Relaxed surfaces of ZrTcP (P-62m)

Miller indices refer to the conventional cell with roughly a = 6.6 Å, c = 3.6 Å. A slab's termination, or an adsorbate's site, needn't be the most stable one. Unless it was free, the lattice is the bulk crystal's, which may come from another functional.

A (11-21) slab (9 P, 9 Tc and 9 Zr atoms), relaxed in RPBE with the first 14 atoms held:
27
Lattice="7.6652 0 0 -1.3452 7.5462 0 0 0 21.1721" pbc="T T F"
P 3.172 3.787 6.224
Tc 1.653 1.974 6.544
Zr 5.928 7.078 6.918
P 6.899 2.151 7.11
Tc 5.412 4.17 7.06
Tc 3.155 6.06 7.06
P 0.907 7.17 7.11
Zr 4.281 1.446 7.328
Zr 0.673 4.469 7.328
Tc 3.099 3.7 8.708
P 4.662 5.566 8.735
Zr 1.226 1.463 9.188
Tc 6.102 0.37 9.364
Tc -0.706 6.072 9.364
Zr 5.934 3.283 9.673
Zr 2.19 6.418 9.673
P 3.811 1.542 9.922
P 0.849 4.023 9.922
Tc 4.69 5.6 11.108
P 6.231 7.44 11.434
Tc 2.248 0.413 11.564
Tc 0.012 2.286 11.564
Zr 2.832 3.381 11.65
Zr 5.092 0.836 12.049
Zr -0.071 5.16 12.049
P 5.513 3.479 12.372
P 2.457 6.038 12.372

A (11-21) slab with N added as an adsorbate (1 N, 9 P, 9 Tc and 9 Zr atoms), relaxed in RPBE with the first 15 atoms held:
28
Lattice="7.6652 0 0 -1.3452 7.5462 0 0 0 21.1721" pbc="T T F"
P 5.513 3.483 6.246
P 2.461 6.038 6.246
Zr 5.102 0.831 6.587
Zr -0.078 5.169 6.587
Zr 2.83 3.379 7.002
Tc 2.251 0.411 7.096
Tc 0.01 2.288 7.096
P 6.236 7.446 7.253
Tc 4.694 5.604 7.551
P 3.833 1.525 8.708
P 0.829 4.041 8.708
Zr 5.887 3.295 8.934
Zr 2.211 6.374 8.934
Tc 6.102 0.37 9.308
Tc -0.706 6.072 9.308
Zr 1.188 1.425 9.493
Tc 3.05 3.649 9.852
P 4.676 5.566 9.886
P 6.894 2.164 11.305
Zr 0.631 4.448 11.312
P 0.77 7.137 11.356
Zr 4.293 1.344 11.491
Tc 5.355 4.118 11.554
Tc 3.135 5.953 11.616
Zr 5.708 7.132 11.972
Tc 1.569 1.948 12.137
P 3.116 3.703 12.389
N 3.83 7.462 12.729

A (11-21) slab with N added as an adsorbate (1 N, 9 P, 9 Tc and 9 Zr atoms), relaxed in RPBE with the first 14 atoms held:
28
Lattice="7.6652 0 0 -1.3452 7.5462 0 0 0 21.1721" pbc="T T F"
P 3.172 3.787 6.224
Tc 1.653 1.974 6.544
Zr 5.928 7.078 6.918
P 6.899 2.151 7.11
Tc 5.412 4.17 7.06
Tc 3.155 6.06 7.06
P 0.907 7.17 7.11
Zr 4.281 1.446 7.328
Zr 0.673 4.469 7.328
Tc 3.099 3.7 8.708
P 4.662 5.566 8.735
Zr 1.226 1.463 9.188
Tc 6.102 0.37 9.364
Tc -0.706 6.072 9.364
Zr 5.931 3.273 9.63
Zr 2.182 6.413 9.63
P 3.805 1.536 9.92
P 0.844 4.015 9.92
Tc 4.666 5.571 11.081
P 6.169 7.367 11.347
Tc 2.186 0.405 11.68
Tc 0.015 2.224 11.679
Zr 2.842 3.393 11.682
Zr 5.088 0.799 12.048
Zr -0.107 5.15 12.048
P 5.533 3.452 12.396
P 2.427 6.053 12.396
N 1.691 2.018 12.693

A (11-21) slab (9 P, 9 Tc and 9 Zr atoms), relaxed in RPBE with the first 15 atoms held:
27
Lattice="7.6652 0 0 -1.3452 7.5462 0 0 0 21.1721" pbc="T T F"
P 5.513 3.483 6.246
P 2.461 6.038 6.246
Zr 5.102 0.831 6.587
Zr -0.078 5.169 6.587
Zr 2.83 3.379 7.002
Tc 2.251 0.411 7.096
Tc 0.01 2.288 7.096
P 6.236 7.446 7.253
Tc 4.694 5.604 7.551
P 3.833 1.525 8.708
P 0.829 4.041 8.708
Zr 5.887 3.295 8.934
Zr 2.211 6.374 8.934
Tc 6.102 0.37 9.308
Tc -0.706 6.072 9.308
Zr 1.193 1.425 9.511
Tc 3.076 3.673 9.855
P 4.659 5.563 9.855
Zr 4.272 1.424 11.334
Zr 0.652 4.456 11.335
P 6.88 2.134 11.562
Tc 5.391 4.164 11.555
Tc 3.154 6.038 11.555
P 0.893 7.148 11.561
Zr 5.9 7.046 11.749
Tc 1.641 1.96 12.109
P 3.157 3.769 12.377
